Relaxed structures from a DFT study of interstitial H near the interface of pseudomorphic Si0.5Ge0.5 on Si(001)

They can include metastable forms and reference structures, such as a clean host or a free molecule. Learned potentials proposed many of the starting structures, and made any amorphous part.

A periodic cell (Ge60HSi180, net moment 1 μB), relaxed in HSE06:
241
Lattice="12.174 0 0 0 12.174 0 0 0 33.1968" pbc="T T T"
Ge 7.908 0.596 0.692
Si 11.591 1.817 0.676
Si 3.044 3.02 0.734
Si 6.672 4.266 0.672
Ge 10.345 5.471 0.668
Ge 1.834 6.668 0.718
Si 5.464 7.968 0.689
Ge 9.115 9.163 0.703
Ge 0.628 10.31 0.701
Si 4.267 11.572 0.728
Ge 0.025 0.021 2.111
Si 3.652 1.208 2.111
Ge 7.248 2.454 2.108
Ge 10.997 3.628 2.099
Si 2.413 4.814 2.112
Ge 6.073 6.112 2.051
Ge 9.786 7.319 2.129
Si 1.228 8.496 2.124
Si 4.893 9.765 2.095
Si 8.477 10.963 2.126
Si 1.863 0.62 3.512
Si 5.441 1.795 3.515
Ge 9.125 3.046 3.521
Si 0.625 4.261 3.519
Ge 4.228 5.479 3.497
Ge 7.896 6.735 3.525
Si 11.636 7.883 3.516
Ge 3.056 9.155 3.506
Si 6.679 10.368 3.508
Ge 10.315 11.561 3.507
Si 6.079 0.004 4.894
Ge 1.221 2.432 4.941
Ge 4.859 3.623 4.94
Si 0.021 6.07 4.883
Si 3.644 7.311 4.896
Si 7.282 8.571 4.891
Ge 10.992 9.706 4.903
Si 2.466 11.012 4.9
Ge 9.721 1.217 4.991
Ge 8.493 4.878 4.963
Si 7.843 0.625 6.324
Ge 10.391 5.486 6.344
Ge 1.838 6.671 6.305
Ge 5.47 7.912 6.283
Ge 9.117 9.099 6.316
Ge 0.642 10.433 6.329
Si 4.264 11.61 6.268
Si 11.572 1.824 6.373
Si 3.033 3.065 6.362
Si 6.681 4.225 6.35
Ge 3.654 1.224 7.739
Si 7.257 2.422 7.711
Si 10.989 3.634 7.721
Si 2.457 4.862 7.738
Ge 6.078 6.06 7.746
Ge 1.199 8.536 7.729
Ge 4.851 9.792 7.688
Ge 8.547 10.997 7.718
Si 0.005 0.05 7.782
Si 9.715 7.289 7.751
Si 5.48 1.877 9.14
Ge 9.123 3.025 9.07
Si 4.235 5.458 9.138
Si 7.916 6.707 9.115
Ge 6.696 10.381 9.144
Si 10.378 11.559 9.135
Si 1.816 0.635 9.155
Ge 0.626 4.251 9.151
Ge 11.521 7.917 9.172
Ge 3.034 9.174 9.165
Ge 9.732 1.193 10.544
Si 4.817 3.655 10.518
Ge 8.51 4.883 10.505
Si 10.911 9.766 10.547
Si 2.399 11.016 10.528
Ge 6.104 0.075 10.572
Si 1.264 2.429 10.566
Si 0.034 6.093 10.551
Ge 3.663 7.287 10.562
Ge 7.311 8.51 10.56
Ge 6.646 4.243 11.928
Ge 10.367 5.51 11.932
Si 1.825 6.667 11.942
Ge 0.583 10.379 11.928
Ge 4.209 11.619 11.947
Si 7.931 0.632 12.004
Ge 11.599 1.822 11.96
Si 3.048 3.063 11.952
Si 5.487 7.898 11.962
Si 9.122 9.199 11.953
Si 7.304 2.448 13.344
Si 2.444 4.885 13.329
Ge 1.218 8.501 13.333
Ge 4.884 9.741 13.335
Si 3.641 1.273 13.351
Ge 10.953 3.673 13.396
Ge 6.053 6.09 13.404
Ge 9.69 7.356 13.36
Si 8.559 10.994 13.354
Si 12.153 12.168 13.376
Ge 1.818 0.621 14.739
Si 9.061 3.105 14.732
Si 0.646 4.329 14.713
Ge 5.477 1.842 14.773
Si 4.21 5.46 14.787
Si 7.902 6.679 14.784
Ge 11.541 7.969 14.8
Ge 3.063 9.083 14.793
Ge 6.734 10.391 14.767
Si 10.36 11.572 14.751
Ge 9.652 1.252 16.087
Ge 1.257 2.534 16.122
Si 6.085 0.013 16.196
Si 4.858 3.679 16.176
Si 8.505 4.881 16.161
Ge 0.011 6.087 16.19
Si 3.656 7.25 16.197
Ge 7.312 8.506 16.192
Si 10.936 9.804 16.192
Ge 2.446 10.96 16.206
Si 11.441 2.163 17.329
Si 6.686 4.279 17.534
Si 7.885 0.617 17.572
Si 3.08 3.045 17.579
Si 10.304 5.51 17.551
Si 1.862 6.661 17.586
Si 5.456 7.891 17.57
Si 9.147 9.164 17.572
Si 0.61 10.265 17.567
Si 4.297 11.56 17.581
H 11.869 0.907 18.226
Si 3.668 1.206 18.926
Si 7.29 2.453 18.911
Si 10.913 3.736 18.944
Si 2.456 4.846 18.944
Si 6.089 6.081 18.927
Si 9.738 7.333 18.921
Si 1.231 8.473 18.935
Si 4.874 9.721 18.931
Si 8.514 10.969 18.926
Si 0.117 11.815 19.209
Si 5.484 1.824 20.292
Si 9.114 3.035 20.286
Si 0.613 4.249 20.283
Si 4.274 5.467 20.301
Si 7.918 6.696 20.281
Si 11.57 7.893 20.292
Si 3.045 9.125 20.293
Si 6.7 10.332 20.291
Si 1.895 0.584 20.352
Si 10.305 11.512 20.358
Si 8.522 4.866 21.645
Si 6.095 12.163 21.647
Si 9.739 1.217 21.654
Si 1.213 2.426 21.65
Si 4.875 3.643 21.658
Si 0.003 6.069 21.652
Si 3.659 7.297 21.65
Si 7.31 8.509 21.655
Si 10.947 9.693 21.682
Si 2.468 10.929 21.69
Si 7.917 0.594 23.011
Si 11.567 1.813 23.013
Si 3.044 3.034 23.008
Si 6.703 4.251 23.012
Si 10.35 5.461 23.009
Si 1.83 6.686 23.007
Si 5.485 7.901 23.012
Si 9.126 9.092 23.039
Si 0.611 10.334 23.013
Si 4.292 11.544 23.035
Si 3.657 1.207 24.367
Si 7.31 2.422 24.369
Si 10.959 3.639 24.371
Si 2.438 4.86 24.368
Si 6.092 6.074 24.372
Si 9.739 7.272 24.388
Si 1.22 8.509 24.372
Si 4.891 9.719 24.384
Si 8.526 10.94 24.372
Si 0.002 12.16 24.372
Si 1.83 0.602 25.723
Si 5.482 1.817 25.724
Si 9.135 3.028 25.73
Si 0.611 4.255 25.727
Si 4.264 5.465 25.726
Si 7.914 6.671 25.741
Si 11.568 7.9 25.733
Si 3.049 9.119 25.725
Si 6.709 10.331 25.739
Si 10.35 11.553 25.73
Si 9.743 1.205 27.091
Si 1.222 2.429 27.083
Si 4.875 3.64 27.086
Si 8.523 4.847 27.096
Si 0.003 6.078 27.092
Si 3.654 7.293 27.082
Si 7.314 8.505 27.094
Si 10.958 9.728 27.089
Si 2.439 10.949 27.078
Si 6.089 12.163 27.083
Si 7.911 0.599 28.444
Si 11.573 1.819 28.443
Si 3.048 3.038 28.442
Si 10.35 5.466 28.448
Si 1.831 6.691 28.447
Si 5.479 7.897 28.439
Si 0.616 10.345 28.437
Si 4.262 11.558 28.439
Si 6.697 4.243 28.453
Si 9.133 9.121 28.452
Si 3.652 1.21 29.799
Si 7.3 2.417 29.812
Si 10.964 3.641 29.806
Si 2.444 4.866 29.802
Si 6.083 6.073 29.801
Si 9.736 7.292 29.805
Si 1.222 8.525 29.799
Si 4.871 9.727 29.788
Si 8.521 10.953 29.805
Si 0.016 12.17 29.8
Si 11.565 7.913 31.147
Si 10.358 11.569 31.148
Si 1.839 0.601 31.171
Si 5.465 1.821 31.169
Si 9.133 3.03 31.158
Si 0.624 4.248 31.158
Si 4.263 5.474 31.173
Si 7.901 6.69 31.16
Si 3.052 9.129 31.157
Si 6.685 10.343 31.151
Si 9.77 1.216 32.517
Si 1.24 2.43 32.532
Si 4.846 3.642 32.538
Si 8.486 4.849 32.503
Si 0.01 6.086 32.485
Si 3.671 7.315 32.521
Si 7.279 8.519 32.511
Si 10.957 9.742 32.495
Si 2.476 10.954 32.527
Si 6.056 12.158 32.514

A periodic cell (Ge60HSi180, net moment 1 μB), relaxed in HSE06:
241
Lattice="12.174 0 0 0 12.174 0 0 0 33.1968" pbc="T T T"
Ge 7.909 0.597 0.693
Si 11.592 1.819 0.676
Si 3.045 3.021 0.733
Si 6.673 4.267 0.673
Ge 10.345 5.472 0.669
Ge 1.834 6.669 0.718
Si 5.465 7.969 0.689
Ge 9.116 9.165 0.704
Ge 0.629 10.311 0.701
Si 4.268 11.573 0.727
Ge 0.022 0.02 2.111
Si 3.649 1.205 2.11
Ge 7.245 2.453 2.109
Ge 10.994 3.627 2.099
Si 2.41 4.813 2.111
Ge 6.071 6.111 2.051
Ge 9.783 7.318 2.13
Si 1.226 8.495 2.124
Si 4.891 9.765 2.096
Si 8.475 10.962 2.128
Si 1.86 0.615 3.512
Si 5.437 1.787 3.514
Ge 9.122 3.042 3.521
Si 0.622 4.257 3.518
Ge 4.225 5.474 3.496
Ge 7.894 6.731 3.525
Si 11.633 7.88 3.515
Ge 3.053 9.15 3.506
Si 6.677 10.364 3.509
Ge 10.313 11.557 3.508
Ge 1.214 2.426 4.94
Ge 4.851 3.613 4.936
Si 0.015 6.064 4.88
Si 3.639 7.304 4.895
Si 7.277 8.564 4.892
Ge 10.987 9.7 4.904
Si 2.46 11.005 4.9
Si 6.072 12.17 4.896
Ge 9.715 1.211 4.992
Ge 8.488 4.872 4.963
Si 7.837 0.615 6.325
Si 6.673 4.211 6.344
Ge 10.387 5.476 6.342
Ge 1.832 6.662 6.301
Ge 5.465 7.901 6.284
Ge 9.113 9.088 6.317
Ge 0.639 10.422 6.331
Si 4.257 11.596 6.27
Si 11.567 1.814 6.373
Si 3.025 3.055 6.36
Ge 3.644 1.212 7.737
Si 7.247 2.411 7.711
Si 10.98 3.624 7.72
Si 2.444 4.851 7.734
Ge 6.065 6.041 7.739
Ge 1.194 8.523 7.73
Ge 4.839 9.777 7.692
Ge 8.539 10.986 7.717
Si 12.172 0.04 7.782
Si 9.709 7.276 7.752
Si 5.468 1.865 9.137
Ge 9.115 3.012 9.069
Si 4.22 5.445 9.133
Si 7.906 6.678 9.103
Ge 6.686 10.367 9.142
Si 10.371 11.544 9.133
Si 1.809 0.62 9.157
Ge 0.617 4.237 9.152
Ge 11.517 7.9 9.175
Ge 3.024 9.152 9.176
Ge 9.721 1.177 10.539
Si 4.797 3.644 10.509
Ge 8.501 4.866 10.508
Ge 7.289 8.476 10.534
Si 10.902 9.749 10.544
Si 2.391 11 10.531
Ge 6.094 0.063 10.566
Si 1.255 2.415 10.567
Si 0.025 6.074 10.557
Ge 3.647 7.258 10.576
Ge 6.625 4.227 11.915
Ge 10.36 5.489 11.941
Si 9.098 9.155 11.918
Ge 0.574 10.364 11.931
Ge 4.203 11.606 11.95
Si 7.921 0.615 11.999
Ge 11.588 1.802 11.957
Si 3.036 3.049 11.955
Si 1.809 6.631 11.965
Si 5.48 7.876 11.961
Si 7.286 2.434 13.334
Ge 1.209 8.483 13.335
Ge 4.875 9.722 13.332
Si 8.524 10.941 13.309
Si 3.631 1.262 13.353
Ge 10.962 3.65 13.403
Si 2.428 4.846 13.365
Ge 6.051 6.072 13.406
Ge 9.683 7.341 13.359
Si 12.148 12.157 13.379
Ge 1.813 0.612 14.749
Si 9.038 3.118 14.702
Si 10.328 11.482 14.682
Ge 5.47 1.832 14.775
Si 0.633 4.278 14.768
Si 4.21 5.45 14.796
Si 7.904 6.66 14.788
Ge 11.534 7.951 14.803
Ge 3.055 9.071 14.791
Ge 6.722 10.371 14.764
Ge 9.322 1.089 15.844
Ge 1.297 2.493 16.195
Si 4.894 3.683 16.179
Si 8.528 4.871 16.176
Ge 0.021 6.079 16.199
Si 3.657 7.249 16.2
Ge 7.309 8.49 16.19
Si 10.93 9.788 16.198
Ge 2.423 10.941 16.202
Si 6.036 12.161 16.19
H 10.649 1.519 16.891
Si 6.712 4.279 17.541
Si 7.811 0.575 17.581
Si 3.128 3.074 17.59
Si 10.339 5.461 17.565
Si 1.857 6.702 17.595
Si 5.456 7.891 17.573
Si 9.148 9.135 17.574
Si 0.572 10.355 17.578
Si 4.257 11.559 17.584
Si 11.847 1.929 17.819
Si 3.68 1.223 18.939
Si 7.315 2.454 18.914
Si 6.101 6.085 18.932
Si 9.759 7.303 18.924
Si 1.221 8.532 18.933
Si 4.875 9.731 18.93
Si 8.532 10.955 18.931
Si 10.978 3.716 19.009
Si 2.463 4.879 18.951
Si 0.06 12.15 19.009
Si 1.88 0.606 20.333
Si 5.504 1.834 20.295
Si 9.133 3.042 20.299
Si 0.644 4.296 20.332
Si 4.285 5.483 20.307
Si 7.929 6.701 20.285
Si 11.579 7.91 20.296
Si 3.051 9.141 20.296
Si 6.707 10.343 20.29
Si 10.352 11.576 20.301
Si 6.107 0.001 21.649
Si 10.968 9.742 21.649
Si 9.749 1.223 21.662
Si 1.234 2.442 21.664
Si 4.887 3.654 21.661
Si 8.533 4.877 21.651
Si 0.029 6.112 21.685
Si 3.668 7.315 21.655
Si 7.321 8.523 21.652
Si 2.473 10.954 21.683
Si 7.925 0.608 23.016
Si 11.579 1.833 23.016
Si 3.06 3.049 23.02
Si 6.712 4.266 23.017
Si 10.362 5.483 23.014
Si 1.852 6.715 23.033
Si 5.495 7.919 23.013
Si 9.146 9.132 23.013
Si 0.622 10.354 23.013
Si 4.294 11.567 23.028
Si 0.011 0.005 24.372
Si 3.669 1.222 24.374
Si 7.319 2.437 24.372
Si 10.969 3.658 24.374
Si 2.45 4.876 24.376
Si 6.1 6.092 24.373
Si 9.752 7.307 24.373
Si 1.233 8.537 24.382
Si 4.895 9.74 24.38
Si 8.536 10.956 24.374
Si 1.839 0.616 25.727
Si 5.493 1.83 25.73
Si 9.144 3.044 25.731
Si 0.621 4.269 25.73
Si 4.275 5.481 25.732
Si 7.926 6.697 25.732
Si 11.577 7.919 25.732
Si 3.06 9.142 25.732
Si 6.715 10.347 25.737
Si 10.36 11.568 25.731
Si 6.098 0.002 27.086
Si 9.75 1.219 27.092
Si 1.229 2.442 27.086
Si 4.883 3.654 27.089
Si 8.532 4.868 27.09
Si 0.009 6.093 27.091
Si 3.659 7.309 27.085
Si 7.317 8.52 27.093
Si 10.965 9.743 27.092
Si 2.448 10.967 27.086
Si 7.919 0.61 28.446
Si 11.58 1.83 28.445
Si 3.055 3.049 28.444
Si 10.356 5.479 28.448
Si 1.836 6.703 28.447
Si 5.484 7.909 28.441
Si 0.622 10.356 28.441
Si 4.271 11.571 28.444
Si 6.706 4.258 28.45
Si 9.138 9.133 28.451
Si 0.019 0.006 29.803
Si 3.658 1.221 29.802
Si 7.306 2.429 29.811
Si 10.967 3.652 29.805
Si 2.447 4.876 29.803
Si 6.086 6.083 29.802
Si 9.738 7.302 29.805
Si 1.225 8.534 29.801
Si 4.875 9.736 29.79
Si 8.525 10.962 29.807
Si 11.567 7.919 31.147
Si 10.362 11.575 31.15
Si 1.844 0.607 31.172
Si 5.471 1.83 31.17
Si 9.137 3.037 31.159
Si 0.627 4.255 31.158
Si 4.266 5.481 31.173
Si 7.904 6.696 31.161
Si 3.055 9.135 31.158
Si 6.689 10.35 31.153
Si 9.771 1.221 32.518
Si 1.24 2.435 32.532
Si 4.848 3.648 32.539
Si 8.487 4.854 32.503
Si 0.009 6.091 32.485
Si 3.672 7.32 32.521
Si 7.279 8.524 32.511
Si 10.958 9.747 32.496
Si 2.477 10.958 32.528
Si 6.057 12.164 32.514

A periodic cell (Ge60HSi180, charge -1), relaxed in HSE06:
241
Lattice="12.174 0 0 0 12.174 0 0 0 33.1968" pbc="T T T"
Ge 7.908 0.598 0.691
Si 11.591 1.819 0.674
Si 3.044 3.022 0.732
Si 6.672 4.268 0.671
Ge 10.344 5.473 0.667
Ge 1.833 6.67 0.716
Si 5.464 7.969 0.687
Ge 9.115 9.165 0.703
Ge 0.628 10.312 0.701
Si 4.268 11.574 0.726
Ge 0.024 0.023 2.113
Si 3.652 1.209 2.111
Ge 7.248 2.456 2.109
Ge 10.996 3.629 2.099
Si 2.413 4.816 2.112
Ge 6.073 6.113 2.051
Ge 9.787 7.32 2.131
Si 1.228 8.498 2.125
Si 4.893 9.767 2.095
Si 8.478 10.964 2.128
Si 1.864 0.619 3.514
Si 5.441 1.792 3.517
Ge 9.125 3.046 3.524
Si 0.625 4.261 3.52
Ge 4.228 5.478 3.499
Ge 7.897 6.734 3.527
Si 11.637 7.883 3.519
Ge 3.057 9.155 3.508
Si 6.68 10.367 3.511
Ge 10.316 11.56 3.511
Si 6.078 0.001 4.899
Ge 1.221 2.432 4.943
Ge 4.859 3.621 4.943
Si 0.024 6.068 4.886
Si 3.647 7.31 4.9
Si 7.284 8.569 4.896
Ge 10.993 9.704 4.909
Si 2.466 11.011 4.904
Ge 9.721 1.215 4.996
Ge 8.495 4.878 4.967
Si 7.843 0.621 6.33
Ge 10.395 5.483 6.348
Ge 1.843 6.668 6.311
Ge 5.473 7.908 6.29
Ge 9.119 9.095 6.325
Ge 0.646 10.428 6.336
Si 4.265 11.603 6.275
Si 11.574 1.821 6.378
Si 3.033 3.062 6.365
Si 6.682 4.221 6.355
Ge 3.652 1.22 7.742
Si 7.259 2.42 7.718
Si 10.991 3.631 7.727
Si 2.462 4.858 7.745
Ge 1.201 8.531 7.739
Ge 4.852 9.784 7.7
Ge 8.549 10.995 7.726
Si 0.006 0.047 7.788
Ge 6.079 6.054 7.754
Si 9.719 7.283 7.759
Si 5.477 1.873 9.142
Ge 9.126 3.023 9.08
Si 7.921 6.695 9.121
Si 10.381 11.555 9.144
Si 1.818 0.627 9.164
Ge 0.629 4.25 9.157
Si 4.239 5.451 9.153
Ge 11.524 7.911 9.185
Ge 3.036 9.158 9.18
Ge 6.699 10.375 9.155
Si 4.826 3.646 10.533
Ge 8.521 4.88 10.524
Si 2.4 11.003 10.537
Ge 6.101 0.075 10.573
Ge 9.739 1.19 10.554
Si 1.268 2.428 10.569
Si 0.037 6.086 10.567
Ge 3.654 7.269 10.588
Ge 7.318 8.498 10.563
Si 10.914 9.762 10.558
Ge 6.661 4.225 11.947
Ge 0.594 10.354 11.94
Si 7.928 0.629 12.004
Ge 11.609 1.823 11.968
Si 3.05 3.056 11.963
Ge 10.372 5.521 11.958
Si 1.814 6.654 11.98
Si 5.494 7.886 11.966
Si 9.127 9.177 11.96
Ge 4.213 11.608 11.954
Ge 4.892 9.728 13.342
Si 8.555 10.985 13.334
Si 3.641 1.263 13.358
Si 7.332 2.435 13.373
Ge 10.958 3.673 13.408
Si 2.429 4.856 13.365
Ge 6.059 6.079 13.41
Ge 9.741 7.373 13.401
Ge 1.162 8.471 13.376
Si 12.163 12.159 13.365
Si 10.342 11.603 14.704
Ge 1.821 0.615 14.75
Ge 5.482 1.835 14.774
Si 9.091 3.095 14.773
Si 0.631 4.3 14.77
Si 4.212 5.454 14.794
Si 7.916 6.675 14.773
Ge 3.056 9.065 14.773
Ge 6.742 10.385 14.773
Ge 11.485 8.136 14.932
Ge 9.722 1.244 16.134
Si 6.094 0.014 16.2
Ge 1.216 2.48 16.191
Si 4.866 3.674 16.177
Si 8.511 4.886 16.162
Ge 12.162 6.126 16.164
Si 3.643 7.248 16.199
Ge 7.299 8.48 16.188
Ge 2.469 10.938 16.195
Si 10.835 10.107 16.438
H 10.408 11.368 17.391
Si 6.696 4.27 17.534
Si 7.908 0.597 17.557
Si 11.555 1.817 17.567
Si 3.082 3.048 17.572
Si 10.333 5.445 17.55
Si 1.836 6.676 17.576
Si 5.443 7.887 17.566
Si 9.103 9.085 17.613
Si 0.658 10.338 17.612
Si 4.302 11.569 17.576
Si 3.666 1.215 18.93
Si 7.301 2.435 18.902
Si 10.95 3.637 18.921
Si 2.447 4.859 18.934
Si 6.088 6.076 18.924
Si 9.741 7.26 18.927
Si 1.24 8.498 18.936
Si 4.873 9.728 18.929
Si 8.52 10.944 18.919
Si 0.006 12.168 18.922
Si 1.825 0.62 20.284
Si 5.488 1.829 20.284
Si 9.124 3.034 20.279
Si 0.607 4.253 20.279
Si 4.268 5.473 20.294
Si 7.913 6.682 20.289
Si 11.568 7.899 20.279
Si 3.05 9.128 20.295
Si 6.698 10.347 20.289
Si 10.348 11.557 20.273
Si 9.736 1.205 21.638
Si 1.223 2.437 21.647
Si 8.519 4.856 21.646
Si 0.005 6.08 21.642
Si 7.306 8.516 21.642
Si 10.956 9.733 21.635
Si 2.435 10.963 21.64
Si 6.081 12.17 21.644
Si 4.875 3.648 21.651
Si 3.663 7.303 21.65
Si 7.912 0.6 23
Si 11.563 1.823 22.996
Si 3.045 3.046 23.007
Si 6.699 4.253 23.011
Si 10.35 5.47 22.999
Si 1.83 6.692 23.001
Si 5.488 7.906 23.008
Si 9.134 9.122 22.999
Si 0.608 10.345 22.994
Si 4.258 11.567 23.004
Si 3.65 1.217 24.363
Si 7.307 2.424 24.364
Si 10.959 3.647 24.36
Si 2.439 4.87 24.365
Si 6.092 6.081 24.368
Si 9.742 7.297 24.359
Si 1.218 8.521 24.357
Si 4.872 9.737 24.358
Si 8.523 10.949 24.358
Si 12.171 12.171 24.356
Si 1.822 0.61 25.716
Si 5.478 1.821 25.72
Si 9.134 3.037 25.721
Si 0.609 4.262 25.72
Si 4.264 5.475 25.724
Si 7.92 6.689 25.723
Si 11.567 7.912 25.718
Si 3.045 9.129 25.714
Si 6.697 10.342 25.718
Si 10.347 11.562 25.718
Si 9.741 1.212 27.082
Si 1.218 2.437 27.078
Si 4.873 3.647 27.08
Si 8.525 4.861 27.083
Si 0.001 6.088 27.081
Si 3.651 7.303 27.075
Si 7.306 8.516 27.078
Si 10.956 9.738 27.079
Si 2.436 10.957 27.071
Si 6.087 12.168 27.076
Si 7.91 0.605 28.436
Si 11.57 1.825 28.438
Si 3.046 3.044 28.437
Si 6.698 4.253 28.442
Si 10.35 5.475 28.441
Si 1.828 6.699 28.439
Si 5.477 7.905 28.431
Si 9.128 9.13 28.44
Si 0.613 10.351 28.431
Si 4.259 11.563 28.432
Si 0.014 0.002 29.796
Si 3.652 1.216 29.794
Si 7.3 2.425 29.804
Si 10.962 3.649 29.8
Si 2.441 4.873 29.796
Si 6.081 6.08 29.794
Si 9.731 7.301 29.796
Si 1.219 8.531 29.794
Si 4.869 9.733 29.783
Si 8.52 10.959 29.799
Si 11.562 7.918 31.142
Si 6.684 10.348 31.148
Si 10.357 11.572 31.145
Si 1.839 0.605 31.167
Si 5.466 1.826 31.163
Si 9.132 3.035 31.154
Si 0.622 4.253 31.154
Si 4.261 5.479 31.168
Si 7.899 6.695 31.155
Si 3.05 9.133 31.153
Si 9.769 1.22 32.515
Si 1.239 2.434 32.529
Si 4.846 3.647 32.535
Si 8.485 4.854 32.5
Si 0.007 6.091 32.481
Si 3.67 7.319 32.518
Si 7.278 8.523 32.508
Si 10.956 9.746 32.493
Si 2.475 10.957 32.525
Si 6.056 12.163 32.511
